Relaxed structures: Zn0.0625Cd0.9375Se/Hg0.1875Cd0.125Mg0.6875Se on Zn0.25Cd0.75Se(001)

Each layer is strained to the substrate's lattice, and an alloy is one quasirandom cell.

Bulk Hg0.1875Cd0.125Mg0.6875Se, strained in its (001) plane (2 Cd, 3 Hg, 11 Mg and 16 Se atoms), relaxed in r2SCAN+rVV10:
32
Lattice="8.4825 0 0 0 8.4825 0 0 0 11.9782" pbc="T T T"
Hg 4.252 8.47 0.75
Mg -0.001 4.242 0.772
Mg 4.242 4.242 0.773
Hg 8.48 8.468 0.753
Se 2.121 4.228 2.227
Se 6.363 4.236 2.229
Se 2.125 8.478 2.366
Se 6.363 8.48 2.382
Mg 2.12 6.31 3.74
Mg 6.363 6.311 3.739
Mg 2.116 2.152 3.756
Mg 6.363 2.164 3.755
Se 4.241 2.199 5.203
Se 8.48 2.195 5.213
Se 4.245 6.269 5.182
Se 8.479 6.305 5.186
Cd 8.474 0.001 6.692
Mg 8.461 4.266 6.736
Hg 4.262 8.469 6.702
Mg 4.243 4.243 6.759
Se 2.108 4.314 8.174
Se 6.359 4.255 8.219
Se 2.107 8.442 8.279
Se 6.387 8.477 8.323
Cd 2.119 2.165 9.726
Mg 6.361 2.154 9.7
Mg 2.122 6.346 9.746
Mg 6.362 6.339 9.742
Se 4.297 2.189 11.22
Se 8.426 2.187 11.224
Se 0.001 6.284 11.193
Se 4.242 6.284 11.191

A superlattice of the two layers (24 Cd, 5 Hg, 17 Mg, 48 Se and 2 Zn atoms), relaxed in r2SCAN:
96
Lattice="8.4825 0 0 0 8.4825 0 0 0 36.6132" pbc="T T T"
Zn 0.002 0.001 0.719
Cd 4.24 0.002 0.716
Cd 0.002 4.237 0.718
Cd 4.238 4.237 0.728
Se 2.01 0.001 2.171
Se 6.472 0.001 2.167
Se 2.12 4.239 2.289
Se 6.361 4.24 2.283
Cd 2.104 2.085 3.81
Cd 6.379 2.086 3.806
Cd 2.104 6.396 3.807
Cd 6.378 6.396 3.804
Se 4.242 2.112 5.375
Se 8.481 2.119 5.403
Se 4.242 6.369 5.373
Se 8.481 6.363 5.401
Cd 0 -0.001 6.971
Cd 4.242 -0.001 6.963
Cd 0 4.241 6.976
Cd 4.242 4.241 6.969
Se 2.121 8.481 8.536
Se 6.362 8.482 8.537
Se 2.113 4.241 8.567
Se 6.369 4.241 8.567
Cd 2.089 2.102 10.133
Cd 6.393 2.102 10.134
Cd 2.089 6.379 10.133
Cd 6.393 6.379 10.134
Se 4.241 2.114 11.661
Se 4.241 6.365 11.661
Se 0 2.001 11.768
Se 0 6.479 11.768
Cd 0 4.24 13.203
Cd 4.242 4.24 13.217
Zn 0 8.481 13.229
Cd 4.242 8.48 13.239
Se 2.006 8.481 14.682
Se 6.478 8.481 14.684
Se 2.118 4.241 14.772
Se 6.366 4.241 14.774
Cd 2.096 2.09 16.306
Cd 6.388 2.091 16.31
Cd 2.096 6.391 16.308
Cd 6.387 6.39 16.311
Se 0.002 2.172 17.913
Se 4.24 2.159 17.859
Se 0.002 6.306 17.916
Se 4.24 6.321 17.862
Hg 4.241 0 19.425
Mg 0.004 4.237 19.43
Mg 4.239 4.238 19.38
Hg 0.005 8.481 19.453
Se 2.134 4.237 20.87
Se 6.35 4.236 20.86
Se 2.131 0.002 21.062
Se 6.354 0.006 21.053
Mg 2.121 2.174 22.413
Mg 6.362 2.176 22.406
Mg 2.12 6.307 22.404
Mg 6.363 6.308 22.385
Se 4.251 6.266 23.834
Se 8.474 6.289 23.841
Se 4.245 2.209 23.857
Se 8.479 2.194 23.861
Cd 8.469 8.476 25.346
Mg 4.254 4.247 25.41
Mg 8.468 4.25 25.396
Hg 4.259 8.47 25.351
Se 2.118 4.314 26.817
Se 6.363 4.242 26.871
Se 2.106 8.44 26.941
Se 6.381 8.477 26.989
Cd 2.125 2.172 28.383
Mg 6.353 2.152 28.371
Mg 2.127 6.335 28.398
Mg 6.356 6.323 28.386
Se 4.244 6.254 29.849
Se 8.48 6.262 29.826
Se 4.296 2.221 29.897
Se 8.423 2.211 29.876
Hg 4.25 8.465 31.349
Hg 8.474 8.463 31.337
Mg 8.476 4.253 31.422
Mg 4.246 4.253 31.469
Se 2.095 4.243 32.901
Se 6.386 4.249 32.918
Se 2.114 8.477 32.949
Se 6.368 8.473 32.972
Mg 2.089 2.125 34.368
Mg 6.391 2.127 34.377
Mg 2.089 6.354 34.376
Mg 6.391 6.352 34.395
Se 4.238 2.128 35.755
Se 4.235 6.352 35.764
Se 0.002 2.011 35.874
Se 0.005 6.467 35.883
